Relaxed crystal structures

ReGa3 (Cmmm), relaxed in r2SCAN:
{"group": "Cmmm", "cell": {"a": 9.15, "b": 9.185, "c": 7.05}, "sites": [["Re", "4g", 0.1353, 0, 0], ["Re", "4j", 0, 0.3432, 0.5], ["Ga", "4e", 0.25, 0.25, 0], ["Ga", "4f", 0.25, 0.25, 0.5], ["Ga", "8n", 0, 0.1648, 0.2484], ["Ga", "8o", 0.3388, 0, 0.263]]}

ReGa3 (Pnma), relaxed in r2SCAN:
{"group": "Pnma", "cell": {"a": 6.346, "b": 8.202, "c": 4.954}, "sites": [["Re", "4c", 0.8635, 0.25, 0.8687], ["Ga", "4c", 0.0091, 0.25, 0.3722], ["Ga", "8d", 0.1825, 0.0393, 0.9195]]}

IrGa3 (Pnma), relaxed in PBE:
{"group": "Pnma", "cell": {"a": 6.991, "b": 7.795, "c": 4.907}, "sites": [["Ir", "4c", 0.8708, 0.25, 0.9389], ["Ga", "4c", 0.0036, 0.25, 0.4253], ["Ga", "8d", 0.1669, 0.0523, 0.8641]]}

ReGa3 (P63/m), relaxed in PBE:
{"group": "P6_3/m", "cell": {"a": 7.205, "c": 3.501}, "sites": [["Re", "2c", "1/3", "2/3", 0.25], ["Ga", "6h", 0.4019, 0.3407, 0.25]]}

ReGa3 (Cmmm), relaxed in PBE:
{"group": "Cmmm", "cell": {"a": 9.229, "b": 9.255, "c": 7.11}, "sites": [["Re", "4g", 0.1362, 0, 0], ["Re", "4j", 0, 0.3482, 0.5], ["Ga", "4e", 0.25, 0.25, 0], ["Ga", "4f", 0.25, 0.25, 0.5], ["Ga", "8n", 0, 0.1665, 0.2475], ["Ga", "8o", 0.3363, 0, 0.2597]]}

UGa3 (Pm-3m), relaxed in r2SCAN:
{"group": "Pm-3m", "cell": {"a": 4.256}, "sites": [["U", "1a", 0, 0, 0], ["Ga", "3c", 0, 0.5, 0.5]]}
